Relaxed structures from a DFT study of interstitial H near the interface of amorphous SiO2 on amorphous InGaZnO4 (model 2)

They can include metastable forms and reference structures, such as a clean host or a free molecule. Learned potentials proposed many of the starting structures, and made any amorphous part.

A periodic cell (Ga20HIn20O150Si35Zn20, charge +1), relaxed in r2SCAN:
246
Lattice="11 0 0 0 11 0 0 0 26.7144" pbc="T T T"
In 10.997 9.025 0.038
In 8.403 5.844 0.107
O 3.474 9.081 0.055
Zn 9.037 1.163 0.232
O 7.002 1.483 0.175
Zn 10.723 3.533 0.607
O 7.236 3.991 0.566
O 6.645 6.934 0.721
O 6.772 9.503 0.902
Zn 5.892 0.205 0.966
O 9.749 10.535 0.981
Ga 2.541 10.512 1.083
Zn 2.678 7.564 1.196
O 9.719 7.783 1.251
Zn 2.364 2.538 1.71
O 3.945 6.247 1.711
O 4.233 0.013 1.784
O 9.56 2.411 1.808
O 1.47 9.15 1.809
O 1.03 4.06 2.01
O 9.08 5.333 2.1
O 1.636 0.835 2.154
In 8.478 9.216 2.227
Zn 10.577 0.703 2.433
Zn 10.701 6.571 2.357
In 7.891 3.433 2.574
In 5.713 6.654 2.601
O 3.526 3.303 2.98
O 1.476 6.816 2.958
In 2.825 5.226 3.185
O 6.612 1.983 3.362
O 7.468 7.63 3.441
Ga 4.573 10.234 3.45
O 8.948 10.783 3.526
Ga 1.68 8.564 3.633
O 6.751 5.057 3.655
O 3.576 8.715 3.731
In 0.047 3.562 3.764
Ga 8.491 5.979 3.837
O 6.368 10.167 3.787
Zn 4.822 2.366 4.019
Zn 1.936 0.805 4.255
O 0.168 1.598 4.251
Ga 7.384 0.642 4.402
O 9.145 4.057 4.394
O 10.056 6.747 4.434
O 3.878 0.59 4.498
O 4.428 6.214 4.464
O 0.956 9.972 4.628
Zn 10.1 0.045 5.132
O 1.531 4.611 5.074
Zn 6.901 8.655 5.112
Ga 5.741 5.097 5.338
Ga 3.745 7.657 5.518
O 8.639 1.307 5.635
O 4.578 3.602 5.6
O 1.835 7.733 5.57
O 5.054 8.956 6.008
Ga 2.769 3.582 6.104
In 0.281 6.306 6.078
O 6.674 6.708 6.121
O 8.324 9.547 6.101
O 6.185 0.944 6.279
O 2.362 1.766 6.268
In 9.016 3.217 6.373
In 4.328 0.015 6.51
O 7.036 4.198 6.454
Ga 1.124 9.445 6.468
O 10.985 10.921 6.924
O 9.563 5.296 7.089
O 4.015 6.631 7.16
Zn 7.88 0.368 7.272
Zn 6.174 2.643 7.329
Ga 7.758 5.788 7.319
O 2.721 9.816 7.287
Ga 0.867 1.462 7.373
O 10.88 3.003 7.353
Zn 5.63 7.716 7.518
O 10.916 8.279 7.453
Ga 9.115 8.829 7.551
O 2.839 4.046 7.88
O 8.089 2.262 8.145
O 1.078 6.057 8.205
Ga 2.966 5.848 8.429
O 8.267 7.402 8.353
Zn 10.889 4.525 8.547
O 4.433 0.548 8.595
Zn 3.362 2.385 8.764
O 8.475 10.136 8.772
O 1.657 1.38 9.029
O 5.438 2.988 9.096
O 7.138 5.333 9.072
O 5.482 8.697 9.093
Ga 0.682 7.76 9.239
In 3.58 9.623 9.184
O 2.625 7.633 9.625
Ga 8.697 2.694 9.808
Ga 8.7 6.224 9.847
Ga 5.694 4.602 9.924
Zn 9.988 10.624 9.944
O 0.603 9.533 10.015
O 9.527 4.434 10.104
O 3.939 5.397 10.092
O 10.087 1.548 10.174
In 7.154 9.058 10.224
O 10.354 7.057 10.301
In 5.171 1.236 10.495
Ga 0.856 2.017 10.521
O 3.489 2.44 10.774
O 1.14 3.782 11.047
O 3.567 10.5 11.088
O 7.511 2.207 11.152
O 7.867 7.226 11.189
Ga 3.534 7.045 11.269
O 6.213 10.639 11.343
Ga 2.978 4.046 11.464
O 8.867 9.828 11.495
O 6.084 4.747 11.725
Zn 10.698 4.834 11.843
In 1.604 10.078 11.77
O 5.164 7.766 11.934
O 0.965 1.044 12.078
In 9.647 8.026 12.282
In 7.821 0.473 12.399
O 2.655 5.71 12.366
O 2.619 8.275 12.392
H 4.952 4.072 12.591
Zn 7.124 3.393 12.702
In 6.685 6.494 12.804
In 4.416 9.591 12.837
O 4.145 3.687 13.034
O 10.661 6.361 12.953
Zn 1.351 7.086 13.339
O 0.29 9.155 13.413
O 6.42 1.773 13.513
O 10.259 3.594 13.592
O 8.019 4.879 13.63
O 9.315 0.798 13.803
In 0.493 1.968 13.812
O 8.118 7.739 13.848
O 2.524 10.489 13.852
O 5.646 10.445 14.231
In 3.467 5.167 14.291
O 5.3 6.333 14.459
Si 9.143 4.229 14.618
Si 1.226 9.885 14.557
O 2.074 3.031 14.671
Si 5.728 0.968 14.759
O 0.303 0.143 15.14
Si 9.627 0.047 15.196
O 4.284 1.56 15.213
O 2.163 6.528 15.172
O 8.293 3.094 15.417
Si 8.165 8.208 15.396
O 8.945 9.622 15.367
O 4.034 8.268 15.739
Si 3.166 2.553 15.761
O 9.867 5.067 15.813
Si 5.327 7.287 15.792
O 1.464 8.945 15.839
O 6.627 8.205 15.92
O 6.691 1.134 16.074
O 3.94 4.022 16.132
Si 2.532 7.782 16.159
O 9.281 0.925 16.484
Si 8.026 1.938 16.509
O 8.947 7.33 16.487
O 5.124 6.236 17.013
O 2.445 2.014 17.073
Si 9.398 5.922 17.119
Si 4.677 4.747 17.439
O 2.515 7.488 17.726
O 5.934 3.883 17.885
O 8.19 5.179 17.906
O 8.047 2.518 18.009
O 10.548 6.211 18.212
O 0.488 0.761 18.303
Si 1.77 1.761 18.507
Si 7.421 3.904 18.54
O 3.618 4.777 18.629
O 1.27 3.145 19.176
Si 2.558 7.877 19.3
O 9.843 9.713 19.303
O 2.882 1.038 19.444
O 3.014 9.4 19.547
Si 10.762 0.044 19.568
Si 10.837 6.53 19.786
O 1.106 7.52 19.887
O 7.407 3.915 20.147
O 3.615 6.953 20.074
Si 3.763 5.357 20.151
O 9.826 1.111 20.361
Si 2.585 10.732 20.369
O 0.094 5.097 20.517
O 9.66 7.384 20.514
Si 1.199 3.904 20.611
O 0.99 10.65 20.566
O 5.217 5.129 20.733
Si 9.268 8.951 20.663
O 2.614 4.606 20.985
O 7.676 9.021 21
Si 6.487 4.412 21.395
O 0.943 2.762 21.727
Si 9.344 0.57 21.82
O 3.282 10.909 21.796
O 7.724 0.515 21.91
O 9.825 9.969 21.858
Si 7.181 9.995 22.23
O 5.911 3.166 22.252
O 7.272 5.468 22.298
O 5.587 9.87 22.266
O 9.995 1.5 22.961
Si 4.371 10.673 22.956
Si 0.431 2.235 23.163
O 9.58 4.992 23.401
O 8.773 7.407 23.372
O 4.969 1.056 23.539
Si 8.222 5.882 23.541
Si 5.357 2.614 23.65
O 7.784 9.726 23.718
O 1.359 1.204 24.022
O 3.983 3.349 24.177
O 0.457 3.483 24.172
O 3.73 9.84 24.178
O 0.92 6 24.27
Si 8.827 8.671 24.386
Si 10.754 4.889 24.482
O 6.504 2.879 24.775
O 3.222 7.309 24.784
O 10.269 9.176 24.832
O 7.539 5.653 24.957
Si 3.95 8.679 25.281
Si 2.047 6.357 25.375
O 5.552 8.429 25.406
Si 1.192 1.27 25.648
Si 3.471 3.512 25.703
O 8.119 8.197 25.797
O 2.742 4.94 25.899
O 10.217 4.906 26.036
O 10.781 1.856 26.189
O 2.389 2.346 26.237
O 1.496 10.81 26.265
Si 6.383 2.945 26.393
Si 6.682 8.283 26.529
O 1.304 7.143 26.581
O 4.765 3.18 26.671

A periodic cell (Ga20HIn20O150Si35Zn20, charge -1), relaxed in r2SCAN:
246
Lattice="11 0 0 0 11 0 0 0 26.7144" pbc="T T T"
O 6.987 1.46 0.119
In 8.417 5.827 0.127
O 3.495 9.034 0.132
In 10.982 9.013 0.054
Zn 9.022 1.137 0.223
O 7.239 3.971 0.526
Zn 10.711 3.501 0.615
O 6.692 6.935 0.737
O 6.779 9.513 0.904
O 9.735 10.516 0.981
Zn 5.919 0.232 1.052
Ga 2.529 10.505 1.092
Zn 2.642 7.544 1.239
O 9.695 7.753 1.24
Zn 2.338 2.526 1.742
O 3.936 6.221 1.686
O 4.216 0.03 1.777
O 9.515 2.384 1.767
O 1.424 9.157 1.8
O 1.007 4.038 2.01
O 1.605 0.825 2.14
O 9.063 5.302 2.109
In 8.471 9.198 2.256
Zn 10.541 0.707 2.444
Zn 10.668 6.558 2.388
In 7.869 3.416 2.572
In 5.692 6.653 2.593
O 3.552 3.312 2.937
O 1.463 6.819 2.933
In 2.81 5.216 3.179
O 6.58 1.936 3.295
O 7.452 7.615 3.444
Ga 4.541 10.223 3.437
O 8.917 10.79 3.528
O 6.713 5.04 3.635
Ga 1.629 8.567 3.639
O 3.531 8.71 3.691
In 0.03 3.594 3.802
O 6.338 10.153 3.762
Ga 8.458 5.952 3.852
Zn 4.806 2.353 3.999
O 0.132 1.609 4.232
Zn 1.89 0.799 4.261
Ga 7.34 0.637 4.418
O 9.099 4.049 4.405
O 4.398 6.211 4.443
O 10.033 6.734 4.422
O 3.835 0.591 4.465
O 0.903 9.984 4.618
Zn 10.06 0.066 5.144
O 1.534 4.618 5.057
Zn 6.87 8.644 5.109
Ga 5.711 5.11 5.327
Ga 3.7 7.65 5.492
O 8.608 1.327 5.64
O 4.57 3.58 5.604
O 1.796 7.752 5.553
O 5.004 8.955 5.973
Ga 2.749 3.578 6.089
In 0.229 6.312 6.108
O 6.636 6.72 6.113
O 8.283 9.555 6.093
O 6.151 0.944 6.204
O 2.323 1.764 6.258
In 8.992 3.23 6.415
O 7.008 4.217 6.434
In 4.296 0.003 6.466
Ga 1.075 9.455 6.466
O 10.954 10.941 6.931
O 9.52 5.292 7.147
O 3.985 6.611 7.114
Zn 6.074 2.679 7.237
Zn 7.825 0.374 7.269
Ga 7.707 5.794 7.329
O 2.67 9.866 7.275
Ga 0.853 1.464 7.392
O 10.827 2.982 7.449
O 10.859 8.292 7.442
Zn 5.566 7.733 7.509
Ga 9.048 8.834 7.564
O 2.772 4.036 7.865
O 7.965 2.259 8.144
O 1.058 6.087 8.197
Ga 2.929 5.849 8.388
O 8.184 7.41 8.369
O 4.429 0.605 8.535
Zn 10.957 4.514 8.645
Zn 3.35 2.381 8.732
O 8.377 10.134 8.773
O 5.324 3.064 9.029
O 1.653 1.427 9.07
O 7.1 5.301 9.089
O 5.399 8.73 9.073
Ga 0.661 7.793 9.232
In 3.514 9.706 9.183
O 2.606 7.701 9.599
Ga 8.597 2.708 9.793
Ga 8.691 6.188 9.824
Ga 5.619 4.648 9.945
O 3.872 5.42 10.022
O 0.544 9.57 10.008
Zn 9.873 10.572 9.97
O 9.95 1.517 10.182
O 9.454 4.399 10.153
In 5.437 1.278 10.286
O 10.321 7.064 10.256
In 7.071 8.951 10.258
Ga 0.663 2.085 10.45
O 1.07 3.905 10.744
O 3.652 2.499 10.927
O 3.501 10.678 11.05
O 7.358 2.164 11.094
O 7.868 7.135 11.198
Ga 3.615 7.16 11.185
O 6.133 10.591 11.34
H 3.164 1.828 11.441
Ga 2.804 4.177 11.467
O 8.785 9.766 11.505
In 1.558 10.168 11.738
O 5.836 4.732 11.785
Zn 10.607 4.764 11.874
O 5.255 7.842 11.866
O 1.04 1.214 12.017
O 2.868 5.853 12.327
In 9.657 7.98 12.255
O 2.694 8.399 12.338
In 7.699 0.414 12.425
Zn 6.916 3.399 12.673
In 4.436 9.706 12.729
In 6.666 6.432 12.78
O 10.773 6.353 12.888
O 2.69 3.482 13.236
Zn 1.438 7.152 13.247
O 0.306 9.143 13.343
O 6.238 1.823 13.49
O 8.071 4.757 13.529
O 10.366 3.522 13.58
In 1.034 2.21 13.803
O 8.153 7.618 13.84
O 2.423 10.645 13.804
O 9.031 0.771 13.86
O 5.583 10.486 14.247
In 3.45 5.107 14.252
O 5.285 6.247 14.445
Si 1.16 9.952 14.505
Si 9.192 4.132 14.554
Si 5.635 1.013 14.764
O 0.188 0.14 15.066
O 2.176 6.545 15.122
Si 9.551 0.033 15.165
O 4.183 1.608 15.208
O 8.974 9.546 15.34
O 8.333 3.057 15.427
Si 8.181 8.152 15.363
O 1.697 2.656 15.64
O 9.861 5.052 15.741
Si 5.32 7.271 15.733
O 4.052 8.274 15.657
O 6.625 8.18 15.839
O 1.491 8.993 15.762
O 6.599 1.206 16.072
Si 3.195 2.486 16.109
Si 2.541 7.817 16.073
O 3.926 4.038 16.163
O 9.182 0.817 16.524
Si 7.997 1.905 16.5
O 8.909 7.287 16.504
O 5.128 6.274 17.001
Si 9.415 5.873 17.067
Si 4.673 4.795 17.444
O 3.136 1.969 17.624
O 2.547 7.554 17.655
O 5.926 3.931 17.901
O 8.241 5.124 17.9
O 7.996 2.482 18.01
O 10.577 6.183 18.155
O 0.74 0.802 18.386
Si 7.42 3.888 18.529
O 3.63 4.863 18.651
Si 2.008 1.794 18.758
O 1.389 3.207 19.241
Si 2.574 7.94 19.222
O 9.877 9.783 19.241
Si 10.85 0.072 19.544
O 2.997 9.474 19.487
Si 10.855 6.561 19.714
O 1.123 7.554 19.801
O 2.896 1.11 19.931
O 3.638 7.056 20.041
O 7.398 3.925 20.141
Si 3.791 5.463 20.157
O 9.908 1.152 20.324
O 9.676 7.436 20.423
O 0.123 5.16 20.505
Si 2.559 10.648 20.525
Si 9.285 9.002 20.586
O 0.961 10.554 20.62
Si 1.252 3.996 20.651
O 5.253 5.244 20.731
O 7.691 9.066 20.94
O 2.649 4.737 21.03
Si 6.492 4.46 21.38
Si 9.378 0.607 21.768
O 0.976 2.859 21.766
O 9.816 9.998 21.811
O 7.755 0.555 21.855
O 3.194 10.56 21.976
O 5.868 3.232 22.224
Si 7.229 10.03 22.198
O 7.308 5.482 22.292
O 5.637 9.885 22.292
O 10.019 1.532 22.919
Si 4.404 10.625 23.023
Si 0.449 2.267 23.17
O 4.915 1.101 23.416
O 9.605 5.012 23.402
O 8.781 7.43 23.357
Si 8.246 5.901 23.543
Si 5.322 2.644 23.611
O 7.841 9.767 23.682
O 1.367 1.214 24.007
O 3.956 3.369 24.161
O 0.457 3.488 24.206
O 0.932 6.007 24.265
Si 8.852 8.692 24.375
O 3.867 9.907 24.351
Si 10.764 4.901 24.5
O 6.48 2.87 24.731
O 3.211 7.345 24.78
O 10.301 9.174 24.82
O 7.567 5.672 24.957
Si 2.051 6.373 25.378
O 5.568 8.34 25.44
Si 3.983 8.658 25.364
Si 1.203 1.262 25.642
Si 3.461 3.519 25.699
O 8.133 8.241 25.779
O 2.752 4.957 25.889
O 10.229 4.906 26.047
O 10.781 1.826 26.173
O 2.382 2.355 26.219
O 1.532 10.801 26.24
Si 6.38 2.93 26.358
Si 6.715 8.283 26.549
O 4.766 3.179 26.64
O 1.296 7.146 26.576

A periodic cell (Ga20HIn20O150Si35Zn20, charge -1), relaxed in r2SCAN:
246
Lattice="11 0 0 0 11 0 0 0 26.7144" pbc="T T T"
In 10.976 9.021 0.042
O 6.975 1.456 0.123
In 8.413 5.82 0.11
O 3.496 9.035 0.137
Zn 9.011 1.139 0.216
O 7.236 3.969 0.518
Zn 10.704 3.502 0.612
O 6.699 6.935 0.722
O 6.784 9.514 0.888
O 9.73 10.521 0.969
Zn 5.916 0.225 1.067
Ga 2.525 10.508 1.092
Zn 2.635 7.546 1.233
O 9.696 7.76 1.229
Zn 2.332 2.534 1.732
O 3.941 6.227 1.658
O 4.206 0.039 1.781
O 9.507 2.382 1.753
O 1.406 9.165 1.787
O 1.003 4.048 2
O 1.595 0.834 2.131
O 9.069 5.306 2.087
In 8.474 9.205 2.248
Zn 10.535 0.719 2.439
Zn 10.678 6.551 2.354
In 7.876 3.422 2.569
In 5.7 6.657 2.569
O 3.559 3.326 2.905
O 1.47 6.823 2.911
In 2.83 5.229 3.17
O 6.575 1.954 3.292
O 7.456 7.628 3.434
Ga 4.534 10.246 3.453
O 8.92 10.801 3.516
O 6.727 5.054 3.617
Ga 1.594 8.58 3.621
O 3.502 8.74 3.668
O 6.34 10.171 3.719
In 0.056 3.617 3.808
Ga 8.469 5.966 3.829
Zn 4.8 2.377 3.988
Zn 1.888 0.812 4.246
O 0.142 1.633 4.232
Ga 7.336 0.646 4.402
O 9.117 4.058 4.384
O 4.422 6.249 4.393
O 10.046 6.74 4.394
O 3.826 0.62 4.465
O 0.882 10.01 4.598
Zn 10.062 0.09 5.138
O 1.558 4.631 5.062
Zn 6.861 8.67 5.094
Ga 5.715 5.14 5.308
Ga 3.694 7.71 5.422
O 1.77 7.78 5.513
O 8.602 1.337 5.62
O 4.567 3.619 5.58
O 4.999 9.012 5.931
Ga 2.765 3.603 6.132
In 0.24 6.324 6.087
O 6.633 6.736 6.112
O 8.281 9.563 6.085
O 6.148 0.936 6.186
O 2.361 1.782 6.299
In 9.018 3.233 6.394
O 7.029 4.229 6.388
Ga 1.06 9.47 6.447
In 4.257 0.075 6.494
O 10.958 10.964 6.926
O 3.951 6.67 6.997
O 9.548 5.299 7.103
Zn 6.112 2.668 7.17
Zn 7.828 0.377 7.262
Ga 7.74 5.8 7.29
O 2.657 9.871 7.252
Ga 0.877 1.466 7.416
O 10.866 2.995 7.412
O 10.85 8.312 7.437
Zn 5.533 7.757 7.468
Ga 9.032 8.831 7.559
O 2.797 4.105 7.898
O 8.02 2.257 8.11
O 1.054 6.099 8.171
Ga 2.951 5.952 8.334
O 8.193 7.393 8.361
O 4.38 0.605 8.578
Zn 10.983 4.508 8.618
O 8.359 10.123 8.77
Zn 3.309 2.479 8.867
O 5.373 3.03 8.918
O 7.231 5.199 9.046
O 5.397 8.733 9.047
O 1.629 1.427 9.112
Ga 0.652 7.806 9.213
In 3.51 9.7 9.16
O 2.563 7.722 9.563
Ga 5.633 4.64 9.717
O 4.228 5.809 9.728
Ga 8.587 2.722 9.774
Ga 8.719 6.172 9.806
Zn 9.845 10.561 9.968
O 9.5 4.387 10.142
O 0.504 9.558 10.051
O 9.901 1.495 10.221
O 10.331 7.058 10.249
In 7.037 8.956 10.264
In 5.281 1.313 10.386
Ga 0.638 1.982 10.533
O 3.746 2.658 10.861
O 1.03 3.802 10.85
O 7.336 2.233 11.098
Ga 3.702 7.096 11.101
O 3.489 10.559 11.072
O 7.878 7.102 11.193
O 6.122 10.627 11.332
O 8.759 9.745 11.512
Ga 2.695 3.833 11.69
O 5.875 4.774 11.68
In 1.568 10.114 11.758
Zn 10.579 4.708 11.88
H 4.919 4.925 11.933
O 5.309 7.873 11.876
O 0.903 1.109 12.127
O 3.402 5.516 12.194
In 9.673 7.958 12.21
O 2.692 8.185 12.31
In 7.715 0.45 12.361
Zn 6.937 3.381 12.686
In 6.715 6.528 12.836
In 4.43 9.66 12.75
O 10.779 6.304 12.872
Zn 1.367 7.187 13.291
O 0.315 9.045 13.399
O 6.197 1.831 13.486
O 2.429 3.501 13.475
O 7.993 4.798 13.526
O 10.251 3.511 13.61
O 9.008 0.784 13.848
O 2.455 10.486 13.811
In 0.846 2.141 13.912
O 8.217 7.643 13.876
In 3.383 5.139 14.304
O 5.556 10.477 14.259
O 5.279 6.247 14.44
Si 1.157 9.898 14.536
Si 9.104 4.165 14.571
Si 5.606 1.005 14.76
O 0.167 0.106 15.024
O 2.117 6.58 15.136
Si 9.523 0.054 15.158
O 4.157 1.606 15.213
O 8.211 3.111 15.428
Si 8.181 8.175 15.4
O 8.924 9.592 15.405
O 9.785 5.082 15.745
Si 5.306 7.252 15.742
O 4.036 8.258 15.676
O 1.607 2.469 15.757
O 6.615 8.155 15.843
O 1.47 9.011 15.849
O 6.587 1.179 16.065
Si 3.14 2.437 16.131
Si 2.526 7.826 16.114
O 3.831 4.024 16.181
O 9.205 0.906 16.486
Si 7.957 1.926 16.491
O 8.909 7.329 16.556
O 5.093 6.237 16.991
Si 9.365 5.887 17.092
Si 4.615 4.768 17.451
O 3.171 1.958 17.665
O 2.552 7.525 17.686
O 5.871 3.902 17.9
O 8.166 5.145 17.892
O 7.964 2.492 18.004
O 10.539 6.144 18.178
O 0.745 0.782 18.399
Si 7.369 3.89 18.524
O 3.594 4.871 18.672
Si 2.012 1.78 18.771
O 1.384 3.194 19.245
O 9.869 9.77 19.243
Si 2.553 7.928 19.25
O 2.976 9.463 19.5
Si 10.844 0.059 19.553
Si 10.832 6.542 19.73
O 1.093 7.543 19.801
O 2.882 1.099 19.96
O 7.371 3.923 20.133
O 3.605 7.049 20.088
Si 3.768 5.455 20.182
O 9.898 1.141 20.324
O 9.652 7.423 20.429
O 0.114 5.144 20.519
Si 2.542 10.635 20.545
Si 9.268 8.993 20.587
O 0.944 10.538 20.638
Si 1.24 3.976 20.658
O 5.237 5.242 20.736
O 7.673 9.063 20.933
O 2.635 4.713 21.053
Si 6.48 4.462 21.382
O 7.74 0.551 21.847
Si 9.363 0.6 21.768
O 0.957 2.832 21.76
O 9.796 9.988 21.812
O 3.175 10.535 21.995
O 5.866 3.234 22.228
Si 7.213 10.026 22.193
O 7.308 5.487 22.277
O 5.622 9.881 22.289
O 10.002 1.52 22.923
Si 4.394 10.621 23.029
Si 0.433 2.254 23.171
O 8.782 7.434 23.343
O 4.903 1.102 23.403
O 9.605 5.015 23.389
Si 8.246 5.905 23.529
Si 5.315 2.641 23.612
O 7.827 9.765 23.675
O 1.356 1.206 24.006
O 3.951 3.369 24.159
O 0.45 3.485 24.194
O 0.932 6.005 24.256
Si 8.85 8.696 24.362
O 3.869 9.915 24.367
Si 10.763 4.901 24.489
O 6.473 2.859 24.732
O 3.207 7.35 24.778
O 10.297 9.184 24.805
O 7.563 5.671 24.94
Si 2.047 6.375 25.373
O 5.566 8.334 25.434
Si 3.982 8.658 25.369
Si 1.197 1.26 25.64
Si 3.456 3.521 25.696
O 8.135 8.237 25.764
O 2.745 4.958 25.883
O 10.226 4.904 26.034
O 10.776 1.827 26.166
O 2.376 2.357 26.212
O 1.531 10.801 26.237
Si 6.372 2.924 26.36
Si 6.72 8.284 26.537
O 4.76 3.181 26.637
O 1.288 7.149 26.567

A periodic cell (Ga20HIn20O150Si35Zn20, charge +1), relaxed in HSE06:
246
Lattice="11 0 0 0 11 0 0 0 26.7144" pbc="T T T"
In 8.347 5.73 0.058
In 0.007 9.043 0.053
O 3.498 9.086 0.052
Zn 9.025 1.157 0.207
O 6.969 1.427 0.15
Zn 10.716 3.526 0.617
O 7.223 3.925 0.555
O 6.668 6.881 0.713
Zn 5.879 0.113 0.912
O 6.81 9.446 0.902
O 9.759 10.555 0.977
Ga 2.553 10.526 1.091
Zn 2.699 7.579 1.195
O 9.787 7.854 1.317
Zn 2.358 2.574 1.728
O 3.979 6.282 1.739
O 9.523 2.4 1.765
O 1.504 9.162 1.816
O 4.245 10.996 1.793
O 1.005 4.07 2.026
O 9.066 5.346 2.054
O 1.657 0.856 2.152
In 8.519 9.236 2.237
Zn 10.737 6.564 2.334
Zn 10.58 0.745 2.419
In 7.913 3.437 2.585
In 5.751 6.669 2.603
O 3.514 3.34 3.007
O 1.51 6.831 2.97
In 2.868 5.269 3.209
O 6.63 2.028 3.402
O 7.484 7.651 3.438
Ga 4.582 10.261 3.475
O 8.956 10.802 3.53
O 6.777 5.083 3.649
Ga 1.7 8.583 3.641
In 0.101 3.602 3.819
Ga 8.515 5.997 3.795
O 3.587 8.745 3.761
O 6.373 10.194 3.803
Zn 4.827 2.397 4.03
O 0.182 1.628 4.232
Zn 1.941 0.813 4.254
Ga 7.401 0.662 4.398
O 9.175 4.06 4.365
O 10.085 6.725 4.409
O 3.886 0.615 4.519
O 4.454 6.246 4.472
O 0.974 9.989 4.636
Zn 10.115 0.086 5.136
O 1.56 4.644 5.093
Zn 6.919 8.684 5.12
Ga 5.771 5.138 5.333
Ga 3.76 7.686 5.526
O 8.641 1.333 5.639
O 4.604 3.647 5.615
O 1.849 7.765 5.583
O 5.062 8.987 6.023
Ga 2.798 3.616 6.126
In 0.295 6.353 6.071
O 6.678 6.738 6.128
O 8.337 9.581 6.117
O 6.186 0.968 6.294
O 2.371 1.81 6.286
In 9.018 3.24 6.359
O 7.079 4.238 6.425
In 4.348 0.036 6.528
Ga 1.151 9.488 6.48
O 0.019 10.968 6.92
O 9.586 5.327 7.046
O 4.012 6.667 7.166
Zn 7.885 0.403 7.279
Zn 6.174 2.699 7.275
O 10.863 3.025 7.345
Ga 7.794 5.829 7.297
O 2.741 9.864 7.315
Ga 0.881 1.51 7.386
Zn 5.629 7.741 7.53
O 10.934 8.332 7.457
Ga 9.132 8.871 7.565
O 2.828 4.079 7.895
O 8.092 2.299 8.156
O 1.069 6.096 8.194
O 8.305 7.424 8.329
Ga 2.949 5.886 8.422
Zn 10.871 4.565 8.514
O 4.447 0.587 8.615
Zn 3.351 2.42 8.818
O 8.476 10.162 8.791
O 5.431 3.079 9.023
O 7.165 5.377 9.037
O 1.62 1.47 9.069
O 5.503 8.734 9.103
Ga 0.682 7.803 9.245
In 3.611 9.657 9.204
O 2.618 7.67 9.627
Ga 8.655 2.746 9.829
Ga 8.702 6.269 9.841
Ga 5.694 4.679 9.877
O 0.574 9.566 10.035
Zn 9.965 10.656 9.989
O 9.531 4.461 10.101
O 3.924 5.441 10.062
O 10.021 1.593 10.284
O 10.349 7.099 10.294
In 7.152 9.107 10.252
In 5.344 1.34 10.398
Ga 0.807 2.041 10.576
O 3.628 2.456 10.816
O 7.389 2.24 11.124
O 1.201 3.769 11.132
O 3.525 10.463 11.102
O 7.873 7.278 11.18
Ga 3.55 7.058 11.262
O 6.216 10.691 11.336
Ga 3.071 4.048 11.469
O 8.848 9.857 11.533
O 6.069 4.866 11.645
In 1.587 10.06 11.78
Zn 10.687 4.792 11.863
O 5.158 7.801 11.943
O 0.958 1.037 12.107
In 9.651 8.034 12.283
In 7.831 0.541 12.383
O 2.807 5.665 12.406
O 2.586 8.233 12.392
Zn 6.705 3.439 12.744
In 6.687 6.508 12.777
In 4.389 9.599 12.818
O 10.675 6.36 12.916
O 4.196 3.602 13.123
Zn 1.372 7.022 13.341
H 4.005 2.712 13.434
O 0.266 9.154 13.403
O 6.394 1.713 13.553
O 10.17 3.56 13.578
O 7.878 4.809 13.668
O 9.301 0.77 13.833
In 0.405 1.939 13.825
O 8.125 7.695 13.856
O 2.501 10.456 13.858
In 3.577 5.179 14.309
O 5.559 10.403 14.274
O 5.329 6.351 14.468
Si 9.034 4.164 14.602
Si 1.203 9.854 14.555
O 1.997 2.919 14.726
Si 5.694 0.91 14.794
Si 9.611 0 15.215
O 0.279 0.1 15.164
O 4.258 1.601 15.162
O 2.206 6.492 15.162
O 8.244 3.008 15.429
Si 8.168 8.16 15.401
O 8.947 9.57 15.364
Si 3.113 2.524 15.804
O 9.78 5.004 15.789
Si 5.335 7.28 15.815
O 4.04 8.249 15.775
O 1.455 8.892 15.817
O 6.639 8.184 15.946
O 6.632 1.071 16.118
O 3.875 4.005 16.156
Si 2.536 7.749 16.152
O 9.229 0.854 16.508
Si 7.98 1.871 16.53
O 8.942 7.284 16.494
O 5.115 6.196 17.004
O 2.496 1.949 17.141
Si 9.358 5.859 17.106
Si 4.649 4.722 17.45
O 2.5 7.443 17.715
O 5.896 3.835 17.867
O 8.145 5.132 17.895
O 8.003 2.467 18.021
O 10.51 6.127 18.202
O 0.492 0.739 18.33
Si 7.38 3.86 18.529
Si 1.776 1.725 18.556
O 3.615 4.769 18.656
O 1.283 3.121 19.194
Si 2.529 7.845 19.282
O 9.829 9.691 19.299
O 2.874 1.004 19.503
O 2.981 9.368 19.514
Si 10.755 0.01 19.58
Si 10.811 6.487 19.763
O 1.073 7.484 19.845
O 7.359 3.886 20.131
O 3.579 6.942 20.086
Si 3.749 5.351 20.175
O 9.826 1.078 20.372
Si 2.57 10.673 20.381
O 0.088 5.071 20.515
O 9.643 7.355 20.486
Si 1.194 3.887 20.624
O 0.976 10.599 20.574
Si 9.26 8.921 20.652
O 5.201 5.144 20.763
O 2.604 4.592 21.003
O 7.674 8.994 20.999
Si 6.476 4.408 21.389
O 0.933 2.747 21.735
Si 9.35 0.534 21.828
O 9.82 9.932 21.85
O 3.27 10.803 21.805
O 7.735 0.481 21.927
Si 7.197 9.961 22.239
O 5.908 3.173 22.257
O 7.303 5.459 22.254
O 5.606 9.845 22.275
Si 4.381 10.638 22.95
O 10.004 1.463 22.965
Si 0.428 2.217 23.169
O 9.593 4.977 23.392
O 8.795 7.38 23.369
O 4.943 1.05 23.486
Si 8.233 5.86 23.512
Si 5.342 2.598 23.637
O 7.799 9.684 23.725
O 1.363 1.198 24.028
O 3.977 3.335 24.171
O 0.451 3.469 24.169
O 3.773 9.826 24.196
O 0.929 5.982 24.283
Si 8.847 8.633 24.391
Si 10.757 4.876 24.48
O 6.484 2.832 24.769
O 3.232 7.303 24.784
O 10.277 9.149 24.849
O 7.517 5.612 24.905
Si 3.975 8.659 25.291
Si 2.058 6.352 25.379
O 5.571 8.39 25.426
Si 1.197 1.274 25.652
Si 3.47 3.506 25.694
O 8.145 8.132 25.794
O 2.764 4.94 25.896
O 10.203 4.892 26.024
O 10.788 1.854 26.184
O 2.383 2.357 26.234
O 1.51 10.819 26.273
Si 6.361 2.887 26.385
Si 6.715 8.231 26.53
O 1.325 7.14 26.584
O 4.754 3.157 26.662
